Relaxed structures: R-3c TeO3(11-20) on Pm-3m SrZrO3(110)

2 cells of TeO3(11-20) on 3 of SrZrO3(110), with [2-201] along [1-11]; the film is strained by +3.8% and −4.8% in the plane and +1.4% along its normal. The learned potential PET-MAD placed the film on the substrate, for up to three pairs of terminations. DFT then relaxed up to 6 Å on each side of the interface, with the rest of the substrate held and the rest of the film rigid, and the same atoms of each slab alone.

The interface (159 O, 21 Sr, 32 Te and 21 Zr atoms), relaxed in r2SCAN+rVV10:
233
Lattice="4.1398 5.8546 0 -8.2797 5.8546 0 0 0 53.76" pbc="T T F"
O -6.205 4.827 6.79
O -2.065 4.827 6.79
O 2.075 4.827 6.79
O 0.002 2.68 7.498
O -4.138 8.534 7.498
O 0.002 8.535 7.498
Sr 0.002 0.119 7.647
Sr -4.138 5.974 7.647
Sr 0.002 5.974 7.647
Zr -2.068 3.133 7.701
Zr 2.072 3.133 7.701
Zr -2.068 8.988 7.701
O -6.208 7.019 8.861
O -2.068 7.019 8.861
O 2.071 7.019 8.861
O -2.071 4.005 9.461
O 2.069 4.005 9.461
O -2.071 9.86 9.461
Zr -6.21 5.888 10.539
Zr -2.07 5.888 10.539
Zr 2.07 5.888 10.539
O -4.139 5.761 10.579
O 0 5.761 10.579
O -4.139 11.615 10.579
Sr -4.14 3.079 10.745
Sr 0 3.079 10.745
Sr -4.14 8.934 10.745
O -2.07 1.464 12.055
O -6.21 4.391 12.055
O -2.07 4.391 12.055
O 2.07 4.391 12.055
O -6.21 7.318 12.055
O -2.07 7.318 12.055
Sr 0 0 13.518
O -4.14 2.927 13.518
Zr -2.07 2.927 13.518
O 0 2.927 13.518
Zr 2.07 2.927 13.518
Sr -4.14 5.855 13.518
Sr 0 5.855 13.518
O -4.14 8.782 13.518
Zr -2.07 8.782 13.518
O -2.07 1.464 14.982
O -6.21 4.391 14.982
O -2.07 4.391 14.982
O 2.07 4.391 14.982
O -6.21 7.318 14.982
O -2.07 7.318 14.982
O 0 0 16.446
Sr -4.14 2.927 16.446
Sr 0 2.927 16.446
Zr -6.21 5.855 16.446
O -4.14 5.855 16.446
Zr -2.07 5.855 16.446
O 0 5.855 16.446
Zr 2.07 5.855 16.446
Sr -4.14 8.782 16.446
O -2.07 1.464 17.91
O -6.21 4.391 17.91
O -2.07 4.391 17.91
O 2.07 4.391 17.91
O -6.21 7.318 17.91
O -2.07 7.318 17.91
Sr 0 0 19.373
O -4.14 2.927 19.373
Zr -2.07 2.927 19.373
O 0 2.927 19.373
Zr 2.07 2.927 19.373
Sr -4.14 5.855 19.373
Sr 0 5.855 19.373
O -4.14 8.782 19.373
Zr -2.07 8.782 19.373
O -2.07 1.464 20.837
O -6.21 4.391 20.837
O -2.07 4.391 20.837
O 2.07 4.391 20.837
O -6.21 7.318 20.837
O -2.07 7.318 20.837
Sr 0.101 3.006 22.165
O -4.137 5.679 22.222
Sr -0.147 8.849 22.226
O -0.002 0.092 22.278
O -0.012 5.82 22.281
Zr -6.222 5.876 22.293
Zr -2.074 5.863 22.253
Zr 2.082 5.861 22.352
Sr -4.161 8.861 22.377
O 2.114 4.166 23.575
O -2.219 10.14 23.627
O -2.203 7.347 23.705
O -2.103 4.421 23.888
O -5.941 7.162 23.868
O 1.995 6.957 24.119
O -0.021 2.654 24.538
O -0.043 8.582 24.771
Sr -3.971 5.996 24.892
Sr -0.134 5.791 25.055
Zr -2.117 2.877 25.155
Zr 1.973 2.866 25.177
O -4.13 8.797 25.232
Zr -2.037 8.866 25.157
Sr -8.245 5.83 25.288
O -5.846 5.363 26.239
O 2.076 4.61 26.352
O -2.193 6.958 26.431
O -0.988 3.639 26.698
O -3.457 4.372 26.849
O 1.183 1.948 26.931
O -1.242 0.986 27.263
O 0.304 6.355 27.255
O -1.936 9.194 27.367
Te -4.897 4.906 27.839
Te -0.267 2.504 28.005
Te 1.649 5.424 28.021
O -4.179 6.733 28.198
Te -2.525 7.593 28.165
O 0.657 3.94 28.805
O 3.236 4.626 28.839
O -1.983 2.811 28.943
O -6.351 5.553 28.898
O -0.899 7.636 29.064
O -4.151 4.32 29.545
O -3.163 8.76 29.538
O 0.052 1.387 29.556
O -1.579 5.303 29.809
O 1.272 6.185 29.781
O -5.726 8.074 29.828
Te -2.557 3.731 30.469
Te -6.719 6.586 30.488
Te -4.666 9.515 30.471
Te -0.383 6.628 30.602
O -3.606 10.961 31.134
O 0.534 8.168 31.238
O -0.972 3.208 31.436
O 2.057 4.208 31.436
O -5.125 6.091 31.413
O -2.016 7.17 31.451
O 1.076 1.657 32.096
O -3.04 4.681 32.062
O -4.131 8.604 32.078
O -0.016 5.673 32.169
O 2.614 6.634 32.343
O -1.524 9.574 32.356
Te -0.473 2.242 33.023
Te -4.613 5.169 33.023
Te 1.598 5.169 33.023
Te -2.541 8.096 33.023
O 0.564 3.705 33.687
O -3.576 6.632 33.687
O -2.102 2.797 33.891
O 3.226 4.612 33.891
O -6.242 5.724 33.891
O -0.914 7.539 33.891
O -0.03 1.327 34.626
O -4.17 4.255 34.626
O 1.156 6.081 34.628
O -2.984 9.009 34.628
O -1.509 5.17 34.833
O -5.649 8.098 34.833
Te -2.541 3.705 35.499
Te -6.681 6.633 35.499
Te -0.473 6.633 35.5
Te -4.613 9.56 35.5
O 0.564 8.096 36.164
O -3.576 11.023 36.164
O -0.914 3.148 36.368
O 2.038 4.26 36.367
O -5.054 6.075 36.368
O -2.102 7.188 36.367
O 1.156 1.69 37.104
O -2.984 4.618 37.104
O -0.03 5.718 37.103
O -4.17 8.645 37.103
O 2.631 6.634 37.31
O -1.509 9.561 37.31
Te -0.473 2.242 37.977
Te -4.613 5.169 37.977
Te 1.598 5.169 37.976
Te -2.541 8.096 37.976
O 0.564 3.705 38.64
O -3.576 6.632 38.64
O -2.102 2.797 38.844
O 3.226 4.612 38.844
O -6.242 5.724 38.844
O -0.914 7.539 38.844
O -0.03 1.327 39.579
O -4.17 4.255 39.579
O 1.156 6.081 39.581
O -2.984 9.009 39.581
O -1.509 5.17 39.786
O -5.649 8.098 39.786
Te -2.541 3.705 40.452
Te -6.681 6.633 40.452
Te -0.473 6.633 40.453
Te -4.613 9.56 40.453
O 0.562 8.098 41.155
O -3.578 11.025 41.155
O -0.93 3.174 41.374
O 2.053 4.231 41.375
O -5.069 6.102 41.374
O -2.087 7.158 41.375
O 1.151 1.689 42.088
O -2.988 4.616 42.088
O -0.029 5.722 42.09
O -4.168 8.649 42.09
O 2.63 6.63 42.286
O -1.51 9.557 42.286
Te -0.451 2.228 42.976
Te -4.591 5.155 42.976
Te 1.573 5.176 42.977
Te -2.567 8.103 42.977
O 0.554 3.708 43.67
O -3.586 6.635 43.67
O -2.082 2.698 43.861
O 3.204 4.711 43.867
O -6.222 5.626 43.861
O -0.936 7.638 43.867
O -1.521 5.178 44.591
O -5.66 8.106 44.591
O 0.004 1.387 44.682
O -4.136 4.314 44.682
O 1.12 6.015 44.688
O -3.019 8.943 44.688
Te -2.457 3.686 45.445
Te -6.597 6.614 45.445
Te -0.552 6.649 45.45
Te -4.692 9.577 45.45
O 0.551 8.105 46.142
O -3.589 11.033 46.142
O -1.424 3.67 46.904
O -5.564 6.598 46.904
O -1.529 6.61 46.946
O -5.669 9.538 46.946

The strained slab of R-3c TeO3(11-20) alone (96 O and 32 Te atoms), relaxed in r2SCAN+rVV10:
128
Lattice="4.1398 5.8546 0 -8.2797 5.8546 0 0 0 33.6" pbc="T T F"
O 0.538 5.2 6.65
O 0.682 2.158 6.698
O -3.525 5.153 6.658
O -3.663 8.191 6.684
O 2.641 6.65 7.46
O -1.5 9.571 7.46
Te -0.376 2.232 8.122
Te -4.531 5.163 8.119
Te 1.535 5.199 8.117
Te -2.62 8.13 8.119
O -2.037 2.882 8.894
O 3.189 4.554 8.895
O -6.185 5.809 8.899
O -0.96 7.48 8.893
O 0.568 3.724 8.955
O -3.571 6.644 8.955
O 0.01 1.263 9.705
O -4.124 4.185 9.691
O 1.128 6.178 9.69
O -3.008 9.1 9.701
O -1.5 5.183 9.935
O -5.64 8.109 9.936
Te -2.516 3.708 10.585
Te -6.658 6.636 10.589
Te -0.481 6.655 10.584
Te -4.619 9.581 10.587
O 0.572 8.108 11.254
O -3.568 11.035 11.259
O -0.936 3.164 11.492
O 2.08 4.276 11.489
O -5.075 6.089 11.49
O -2.06 7.201 11.491
O 1.127 1.72 12.184
O -3.016 4.646 12.179
O 0.018 5.717 12.179
O -4.124 8.643 12.183
O 2.642 6.645 12.43
O -1.498 9.573 12.43
Te -0.464 2.255 13.101
Te -4.604 5.182 13.101
Te 1.607 5.182 13.1
Te -2.532 8.11 13.1
O 0.573 3.718 13.765
O -3.567 6.645 13.765
O -2.093 2.81 13.969
O 3.235 4.625 13.969
O -6.233 5.737 13.969
O -0.905 7.552 13.969
O -0.021 1.341 14.704
O -4.161 4.268 14.704
O 1.164 6.095 14.706
O -2.975 9.022 14.706
O -1.5 5.184 14.911
O -5.64 8.111 14.911
Te -2.533 3.719 15.577
Te -6.672 6.646 15.577
Te -0.464 6.646 15.578
Te -4.604 9.573 15.578
O 0.573 8.109 16.241
O -3.567 11.036 16.241
O -0.905 3.161 16.445
O 2.047 4.274 16.445
O -5.045 6.088 16.445
O -2.093 7.201 16.445
O 1.165 1.704 17.182
O -2.975 4.631 17.182
O -0.021 5.731 17.18
O -4.161 8.659 17.18
O 2.64 6.647 17.387
O -1.5 9.575 17.387
Te -0.464 2.255 18.054
Te -4.604 5.182 18.054
Te 1.607 5.182 18.053
Te -2.532 8.11 18.053
O 0.573 3.718 18.718
O -3.567 6.645 18.718
O -2.093 2.81 18.922
O 3.235 4.625 18.922
O -6.233 5.737 18.922
O -0.905 7.552 18.922
O -0.021 1.341 19.657
O -4.161 4.268 19.657
O 1.164 6.095 19.659
O -2.975 9.022 19.659
O -1.5 5.184 19.864
O -5.64 8.111 19.864
Te -2.533 3.719 20.53
Te -6.672 6.646 20.53
Te -0.464 6.646 20.531
Te -4.604 9.573 20.531
O 0.571 8.111 21.233
O -3.569 11.038 21.233
O -0.921 3.188 21.451
O 2.062 4.244 21.453
O -5.061 6.115 21.451
O -2.078 7.172 21.453
O 1.16 1.702 22.166
O -2.979 4.63 22.166
O -0.02 5.736 22.168
O -4.159 8.663 22.168
O 2.639 6.643 22.364
O -1.501 9.57 22.364
Te -0.442 2.241 23.054
Te -4.582 5.168 23.054
Te 1.582 5.189 23.054
Te -2.558 8.117 23.054
O 0.563 3.721 23.748
O -3.577 6.649 23.748
O -2.073 2.712 23.939
O 3.213 4.724 23.945
O -6.213 5.639 23.939
O -0.927 7.652 23.945
O -1.512 5.192 24.669
O -5.652 8.119 24.669
O 0.013 1.4 24.759
O -4.127 4.327 24.759
O 1.129 6.029 24.766
O -3.01 8.956 24.766
Te -2.448 3.7 25.523
Te -6.588 6.627 25.523
Te -0.543 6.663 25.528
Te -4.683 9.59 25.528
O 0.56 8.119 26.22
O -3.58 11.046 26.22
O -1.415 3.684 26.982
O -5.555 6.611 26.982
O -1.52 6.624 27.024
O -5.66 9.551 27.024
